Relaxed structures from a DFT study of SiI3OC(CH3)(CHC(CH3)(O)) adsorbed on Co/Si-terminated CoSi(100)

They can include metastable forms and reference structures, such as a clean host or a free molecule. Learned potentials proposed many of the starting structures, and made any amorphous part.

A slab (C5Co64H7I3O2Si65), relaxed in rev-vdW-DF2 with the first 64 atoms held:
146
Lattice="12.4992 0 0 0 12.4992 0 0 0 25" pbc="T T F"
Co 0 2.219 6
Co 6.25 2.219 6
Co 3.125 5.344 6
Co 9.374 5.344 6
Co 0 8.469 6
Co 6.25 8.469 6
Co 3.125 11.594 6
Co 9.374 11.594 6
Si 0.983 0 6.055
Si 7.232 0 6.055
Si 4.107 3.125 6.055
Si 10.357 3.125 6.055
Si 0.983 6.25 6.055
Si 7.232 6.25 6.055
Si 4.107 9.374 6.055
Si 10.357 9.374 6.055
Si 4.687 0.58 6.874
Si 10.937 0.58 6.874
Co 2.468 1.562 6.929
Co 8.718 1.562 6.929
Si 1.562 3.704 6.874
Si 7.812 3.704 6.874
Co 5.593 4.687 6.929
Co 11.842 4.687 6.929
Si 4.687 6.829 6.874
Si 10.937 6.829 6.874
Co 2.468 7.812 6.929
Co 8.718 7.812 6.929
Si 1.562 9.954 6.874
Si 7.812 9.954 6.874
Co 5.593 10.937 6.929
Co 11.842 10.937 6.929
Co 4.687 2.468 8.21
Co 10.937 2.468 8.21
Co 1.562 5.593 8.21
Co 7.812 5.593 8.21
Co 4.687 8.718 8.21
Co 10.937 8.718 8.21
Co 1.562 11.842 8.21
Co 7.812 11.842 8.21
Si 0.58 1.562 8.264
Si 6.829 1.562 8.264
Si 3.704 4.687 8.264
Si 9.954 4.687 8.264
Si 0.58 7.812 8.264
Si 6.829 7.812 8.264
Si 3.704 10.937 8.264
Si 9.954 10.937 8.264
Co 5.344 0 9.139
Co 11.594 0 9.139
Si 3.125 0.983 9.084
Si 9.374 0.983 9.084
Co 2.219 3.125 9.139
Co 8.469 3.125 9.139
Si 0 4.107 9.084
Si 6.25 4.107 9.084
Co 5.344 6.25 9.139
Co 11.594 6.25 9.139
Si 3.125 7.232 9.084
Si 9.374 7.232 9.084
Co 2.219 9.374 9.139
Co 8.469 9.374 9.139
Si 0 10.357 9.084
Si 6.25 10.357 9.084
Co 0.017 2.218 10.427
Co 6.263 2.223 10.424
Co 3.143 5.335 10.423
Co 9.4 5.359 10.432
Co 0.011 8.464 10.426
Co 6.264 8.465 10.426
Co 3.135 11.587 10.418
Co 9.386 11.591 10.424
Si 0.984 -0.001 10.485
Si 7.231 0.01 10.476
Si 4.11 3.123 10.495
Si 10.364 3.131 10.495
Si 0.986 6.24 10.486
Si 7.244 6.258 10.506
Si 4.111 9.368 10.489
Si 10.354 9.365 10.486
Si 4.686 0.573 11.299
Si 10.953 0.568 11.324
Co 2.481 1.524 11.31
Co 8.729 1.551 11.294
Si 1.578 3.682 11.302
Si 7.824 3.708 11.3
Co 5.623 4.663 11.311
Co 11.86 4.685 11.338
Si 4.704 6.816 11.298
Co 2.49 7.775 11.299
Si 1.584 9.937 11.283
Si 7.813 9.951 11.312
Co 5.592 10.921 11.291
Co 11.843 10.924 11.32
Si 10.945 6.803 11.353
Co 8.717 7.813 11.361
Co 4.735 2.485 12.611
Co 10.982 2.473 12.607
Co 1.625 5.591 12.599
Co 7.899 5.628 12.624
Co 4.737 8.739 12.613
Co 10.939 8.692 12.593
Co 1.602 11.839 12.595
Co 7.84 11.89 12.581
Si 3.743 4.652 12.843
Si 10.018 4.696 12.845
Si 0.578 7.743 12.787
Si 9.95 10.908 12.777
Si 0.593 1.495 12.865
Si 6.863 1.565 12.862
Si 6.865 7.797 12.862
Si 3.718 10.911 12.866
Si 9.435 0.958 13.436
Co 2.216 3.046 13.406
Co 8.477 3.093 13.402
Co 5.348 6.193 13.405
Si 3.235 7.167 13.438
Co 2.199 9.281 13.398
Si 0.095 10.239 13.391
Si 6.296 10.356 13.423
Co 5.327 12.461 13.405
Si 3.215 0.93 13.47
Si 0.117 4.006 13.467
Si 6.37 4.08 13.467
Co 8.436 9.364 13.498
Co 11.571 12.359 13.525
Co 11.66 6.098 13.64
Si 9.435 7.252 13.665
O 9.527 6.864 15.337
C 10.604 5.959 15.42
H 1.715 8.576 15.41
H 9.365 4.178 15.506
C 11.916 6.461 15.781
O 11.553 8.839 15.824
C 12.361 7.756 16.017
I 8.382 9.9 16.027
C 10.174 4.67 16.079
H 0.142 5.698 16.072
I 11.725 12.244 16.107
H 11.007 3.96 16.182
C 1.256 8.097 16.336
H 1.862 7.217 16.583
Si 10.791 9.951 16.775
H 9.767 4.907 17.078
H 1.33 8.854 17.131
I 11.175 9.483 19.178

A slab (C5Co64H7I3O2Si65), relaxed in rev-vdW-DF2 with the first 64 atoms held:
146
Lattice="12.4992 0 0 0 12.4992 0 0 0 25" pbc="T T F"
Co 0 2.219 6
Co 6.25 2.219 6
Co 3.125 5.344 6
Co 9.374 5.344 6
Co 0 8.469 6
Co 6.25 8.469 6
Co 3.125 11.594 6
Co 9.374 11.594 6
Si 0.983 0 6.055
Si 7.232 0 6.055
Si 4.107 3.125 6.055
Si 10.357 3.125 6.055
Si 0.983 6.25 6.055
Si 7.232 6.25 6.055
Si 4.107 9.374 6.055
Si 10.357 9.374 6.055
Si 4.687 0.58 6.874
Si 10.937 0.58 6.874
Co 2.468 1.562 6.929
Co 8.718 1.562 6.929
Si 1.562 3.704 6.874
Si 7.812 3.704 6.874
Co 5.593 4.687 6.929
Co 11.842 4.687 6.929
Si 4.687 6.829 6.874
Si 10.937 6.829 6.874
Co 2.468 7.812 6.929
Co 8.718 7.812 6.929
Si 1.562 9.954 6.874
Si 7.812 9.954 6.874
Co 5.593 10.937 6.929
Co 11.842 10.937 6.929
Co 4.687 2.468 8.21
Co 10.937 2.468 8.21
Co 1.562 5.593 8.21
Co 7.812 5.593 8.21
Co 4.687 8.718 8.21
Co 10.937 8.718 8.21
Co 1.562 11.842 8.21
Co 7.812 11.842 8.21
Si 0.58 1.562 8.264
Si 6.829 1.562 8.264
Si 3.704 4.687 8.264
Si 9.954 4.687 8.264
Si 0.58 7.812 8.264
Si 6.829 7.812 8.264
Si 3.704 10.937 8.264
Si 9.954 10.937 8.264
Co 5.344 0 9.139
Co 11.594 0 9.139
Si 3.125 0.983 9.084
Si 9.374 0.983 9.084
Co 2.219 3.125 9.139
Co 8.469 3.125 9.139
Si 0 4.107 9.084
Si 6.25 4.107 9.084
Co 5.344 6.25 9.139
Co 11.594 6.25 9.139
Si 3.125 7.232 9.084
Si 9.374 7.232 9.084
Co 2.219 9.374 9.139
Co 8.469 9.374 9.139
Si 0 10.357 9.084
Si 6.25 10.357 9.084
Co 0.008 2.213 10.426
Co 6.264 2.221 10.43
Co 3.144 5.349 10.432
Co 9.4 5.35 10.421
Co 0.015 8.466 10.429
Co 6.269 8.467 10.415
Co 3.135 11.595 10.426
Co 9.386 11.574 10.428
Si 4.114 3.136 10.496
Si 10.357 3.115 10.494
Si 7.243 6.242 10.471
Si 0.991 6.253 10.501
Si 4.11 9.389 10.462
Si 10.362 9.373 10.498
Si 0.976 12.497 10.485
Si 7.235 12.491 10.493
Si 4.697 0.585 11.312
Si 10.932 0.55 11.309
Co 2.47 1.549 11.29
Co 8.73 1.517 11.312
Si 1.568 3.7 11.302
Si 7.827 3.681 11.303
Co 11.868 4.652 11.308
Si 4.702 6.811 11.318
Si 10.973 6.818 11.29
Co 2.473 7.815 11.337
Co 8.741 7.806 11.333
Si 1.57 9.945 11.326
Si 7.834 9.932 11.307
Co 5.592 10.946 11.312
Co 11.855 10.901 11.322
Co 5.604 4.69 11.351
Co 4.717 8.749 12.545
Co 4.723 2.49 12.615
Co 10.972 2.464 12.609
Co 1.628 5.614 12.625
Co 7.869 5.598 12.569
Co 10.98 8.728 12.631
Co 7.827 11.779 12.614
Co 1.588 11.867 12.602
Si 6.813 7.792 12.694
Si 0.592 1.543 12.848
Si 6.858 1.505 12.845
Si 9.996 4.637 12.849
Si 3.71 10.928 12.796
Si 3.76 4.673 12.879
Si 0.619 7.802 12.884
Si 9.947 10.857 12.887
Si 3.169 0.955 13.414
Co 2.208 3.079 13.411
Co 8.459 3.051 13.407
Co 11.607 6.184 13.392
Si 9.509 7.103 13.415
Si 3.234 7.188 13.448
Co 11.563 12.429 13.421
Si 9.445 0.912 13.476
Si 6.362 4.043 13.474
Si 0.097 4.059 13.471
Co 2.25 9.3 13.533
Si 0.084 10.324 13.48
Si 6.25 10.281 13.482
Co 5.309 12.437 13.502
Co 5.388 6.203 13.554
Co 8.391 9.19 13.633
O 6.136 7.019 15.289
C 7.775 9.617 15.441
O 6.284 9.826 15.432
C 8.172 8.243 15.618
H 8.252 5.169 15.677
H 8.277 11.695 15.741
C 7.304 7.076 15.766
I 2.766 9.588 16.042
I 5.336 0.407 16.069
H 9.146 8.135 16.107
H 9.58 10.542 16.107
C 8.496 10.712 16.181
C 7.876 5.869 16.452
Si 5.18 10.399 16.597
H 7.077 5.345 16.995
H 8.705 6.113 17.128
H 8.221 10.727 17.25
I 5.897 9.582 18.844

A slab (C5Co64H7I3O2Si65), relaxed in rev-vdW-DF2 with the first 64 atoms held:
146
Lattice="12.4992 0 0 0 12.4992 0 0 0 25" pbc="T T F"
Co 0 2.219 6
Co 6.25 2.219 6
Co 3.125 5.344 6
Co 9.374 5.344 6
Co 0 8.469 6
Co 6.25 8.469 6
Co 3.125 11.594 6
Co 9.374 11.594 6
Si 0.983 0 6.055
Si 7.232 0 6.055
Si 4.107 3.125 6.055
Si 10.357 3.125 6.055
Si 0.983 6.25 6.055
Si 7.232 6.25 6.055
Si 4.107 9.374 6.055
Si 10.357 9.374 6.055
Si 4.687 0.58 6.874
Si 10.937 0.58 6.874
Co 2.468 1.562 6.929
Co 8.718 1.562 6.929
Si 1.562 3.704 6.874
Si 7.812 3.704 6.874
Co 5.593 4.687 6.929
Co 11.842 4.687 6.929
Si 4.687 6.829 6.874
Si 10.937 6.829 6.874
Co 2.468 7.812 6.929
Co 8.718 7.812 6.929
Si 1.562 9.954 6.874
Si 7.812 9.954 6.874
Co 5.593 10.937 6.929
Co 11.842 10.937 6.929
Co 4.687 2.468 8.21
Co 10.937 2.468 8.21
Co 1.562 5.593 8.21
Co 7.812 5.593 8.21
Co 4.687 8.718 8.21
Co 10.937 8.718 8.21
Co 1.562 11.842 8.21
Co 7.812 11.842 8.21
Si 0.58 1.562 8.264
Si 6.829 1.562 8.264
Si 3.704 4.687 8.264
Si 9.954 4.687 8.264
Si 0.58 7.812 8.264
Si 6.829 7.812 8.264
Si 3.704 10.937 8.264
Si 9.954 10.937 8.264
Co 5.344 0 9.139
Co 11.594 0 9.139
Si 3.125 0.983 9.084
Si 9.374 0.983 9.084
Co 2.219 3.125 9.139
Co 8.469 3.125 9.139
Si 0 4.107 9.084
Si 6.25 4.107 9.084
Co 5.344 6.25 9.139
Co 11.594 6.25 9.139
Si 3.125 7.232 9.084
Si 9.374 7.232 9.084
Co 2.219 9.374 9.139
Co 8.469 9.374 9.139
Si 0 10.357 9.084
Si 6.25 10.357 9.084
Co 0.013 2.222 10.428
Co 6.264 2.215 10.418
Co 9.389 5.347 10.426
Co 3.142 5.356 10.438
Co 0.02 8.471 10.432
Co 6.258 8.454 10.424
Co 3.146 11.588 10.423
Co 9.381 11.587 10.423
Si 0.989 0.013 10.457
Si 4.108 3.131 10.487
Si 10.359 3.135 10.484
Si 7.232 6.249 10.497
Si 0.995 6.254 10.507
Si 4.105 9.351 10.509
Si 10.36 9.372 10.488
Si 7.233 12.493 10.488
Si 4.718 0.567 11.272
Si 10.935 0.58 11.309
Co 8.728 1.542 11.295
Co 2.477 1.558 11.315
Si 1.585 3.692 11.338
Si 7.819 3.694 11.298
Co 5.609 4.645 11.311
Co 11.858 4.672 11.308
Si 4.699 6.801 11.316
Si 10.948 6.822 11.305
Co 8.744 7.785 11.317
Si 1.592 9.947 11.311
Si 7.815 9.935 11.297
Co 5.61 10.887 11.3
Co 11.832 10.949 11.307
Co 2.48 7.814 11.41
Co 1.58 11.873 12.544
Co 4.735 2.475 12.594
Co 10.972 2.497 12.599
Co 1.615 5.588 12.62
Co 7.867 5.604 12.606
Co 4.713 8.682 12.639
Co 10.989 8.749 12.62
Co 7.854 11.86 12.609
Si 0.565 1.521 12.775
Si 0.614 7.794 12.795
Si 3.724 10.885 12.83
Si 9.962 10.918 12.817
Si 6.858 1.547 12.858
Si 3.715 4.632 12.905
Si 9.996 4.683 12.868
Si 6.854 7.783 12.853
Si 3.261 0.854 13.378
Si 9.432 0.966 13.435
Co 8.467 3.08 13.405
Co 5.37 6.158 13.395
Co 11.6 6.213 13.43
Co 8.457 9.317 13.408
Si 0.061 10.331 13.378
Si 6.341 10.296 13.447
Co 5.347 12.425 13.366
Co 2.195 2.951 13.544
Si 6.353 4.046 13.464
Si 0.07 4.075 13.455
Si 9.48 7.194 13.477
Co 11.575 12.413 13.517
Co 2.196 9.402 13.613
Si 3.268 7.126 13.656
O 2.747 6.98 15.346
H 12.49 6.579 15.382
C 2.753 10.084 15.465
C 1.666 9.142 15.665
H 4.847 10.539 15.72
O 2.387 11.458 15.701
C 1.726 7.74 15.763
H 4.44 8.81 15.921
H 0.711 9.565 15.997
I 11.624 0.042 16.078
I 2.357 2.437 16.118
C 4.093 9.834 16.106
C 0.565 6.978 16.274
Si 1.607 0.009 16.648
H 0.899 6.086 16.822
H 12.373 7.581 16.876
H 4.008 9.994 17.195
I 1.918 12.077 19.069

A slab (C5Co64H7I3O2Si65), relaxed in rev-vdW-DF2 with the first 64 atoms held:
146
Lattice="12.4992 0 0 0 12.4992 0 0 0 25" pbc="T T F"
Co 0 2.219 6
Co 6.25 2.219 6
Co 3.125 5.344 6
Co 9.374 5.344 6
Co 0 8.469 6
Co 6.25 8.469 6
Co 3.125 11.594 6
Co 9.374 11.594 6
Si 0.983 0 6.055
Si 7.232 0 6.055
Si 4.107 3.125 6.055
Si 10.357 3.125 6.055
Si 0.983 6.25 6.055
Si 7.232 6.25 6.055
Si 4.107 9.374 6.055
Si 10.357 9.374 6.055
Si 4.687 0.58 6.874
Si 10.937 0.58 6.874
Co 2.468 1.562 6.929
Co 8.718 1.562 6.929
Si 1.562 3.704 6.874
Si 7.812 3.704 6.874
Co 5.593 4.687 6.929
Co 11.842 4.687 6.929
Si 4.687 6.829 6.874
Si 10.937 6.829 6.874
Co 2.468 7.812 6.929
Co 8.718 7.812 6.929
Si 1.562 9.954 6.874
Si 7.812 9.954 6.874
Co 5.593 10.937 6.929
Co 11.842 10.937 6.929
Co 4.687 2.468 8.21
Co 10.937 2.468 8.21
Co 1.562 5.593 8.21
Co 7.812 5.593 8.21
Co 4.687 8.718 8.21
Co 10.937 8.718 8.21
Co 1.562 11.842 8.21
Co 7.812 11.842 8.21
Si 0.58 1.562 8.264
Si 6.829 1.562 8.264
Si 3.704 4.687 8.264
Si 9.954 4.687 8.264
Si 0.58 7.812 8.264
Si 6.829 7.812 8.264
Si 3.704 10.937 8.264
Si 9.954 10.937 8.264
Co 5.344 0 9.139
Co 11.594 0 9.139
Si 3.125 0.983 9.084
Si 9.374 0.983 9.084
Co 2.219 3.125 9.139
Co 8.469 3.125 9.139
Si 0 4.107 9.084
Si 6.25 4.107 9.084
Co 5.344 6.25 9.139
Co 11.594 6.25 9.139
Si 3.125 7.232 9.084
Si 9.374 7.232 9.084
Co 2.219 9.374 9.139
Co 8.469 9.374 9.139
Si 0 10.357 9.084
Si 6.25 10.357 9.084
Co 0.01 2.225 10.437
Co 6.263 2.222 10.425
Co 3.143 5.346 10.423
Co 9.396 5.344 10.43
Co 0.015 8.463 10.43
Co 6.263 8.459 10.422
Co 3.138 11.587 10.418
Co 9.381 11.595 10.423
Si 0.983 0.006 10.475
Si 7.23 0.011 10.491
Si 4.11 3.124 10.492
Si 10.363 3.126 10.505
Si 0.985 6.25 10.492
Si 7.24 6.25 10.493
Si 4.115 9.37 10.483
Si 10.355 9.361 10.482
Si 4.69 0.57 11.298
Si 10.949 0.569 11.335
Co 2.481 1.525 11.307
Co 8.733 1.549 11.311
Si 1.583 3.678 11.301
Si 7.823 3.701 11.302
Co 5.618 4.661 11.31
Si 4.704 6.815 11.299
Si 10.954 6.808 11.34
Co 2.474 7.799 11.333
Co 8.732 7.788 11.323
Si 1.6 9.939 11.288
Si 7.801 9.96 11.278
Co 5.604 10.917 11.296
Co 11.839 10.928 11.298
Co 11.848 4.694 11.368
Co 4.729 2.482 12.608
Co 10.981 2.47 12.636
Co 1.616 5.574 12.592
Co 7.881 5.628 12.609
Co 4.732 8.734 12.598
Co 10.947 8.694 12.599
Co 1.591 11.842 12.575
Co 7.85 11.895 12.613
Si 9.995 4.693 12.826
Si 6.854 7.809 12.846
Si 3.72 10.906 12.829
Si 9.952 10.916 12.768
Si 0.596 1.477 12.882
Si 6.856 1.563 12.868
Si 3.74 4.653 12.857
Si 0.595 7.734 12.853
Si 0.091 10.224 13.327
Co 2.22 3.035 13.406
Co 8.466 3.099 13.421
Co 5.345 6.194 13.409
Si 3.235 7.164 13.444
Co 8.431 9.385 13.359
Co 5.321 12.45 13.401
Si 3.212 0.916 13.462
Si 9.438 0.964 13.469
Si 0.129 3.994 13.459
Si 6.353 4.076 13.46
Co 2.208 9.284 13.494
Si 6.328 10.337 13.452
Co 11.577 12.327 13.536
Si 9.419 7.275 13.591
Co 11.688 6.127 13.669
O 9.062 6.912 15.295
C 12.18 6.776 15.513
H 8.569 4.21 15.605
C 11.139 5.773 15.711
H 1.851 6.93 15.684
C 9.749 5.928 15.843
O 11.815 8.135 15.825
H 1.196 5.315 15.969
I 2.427 9.746 16.039
H 11.506 4.827 16.123
C 1.007 6.385 16.127
I 11.359 11.617 16.06
C 8.926 4.859 16.454
Si 12.486 9.367 16.658
H 8.017 5.276 16.909
H 9.477 4.231 17.162
H 0.994 6.587 17.214
I 12.228 9.1 19.112
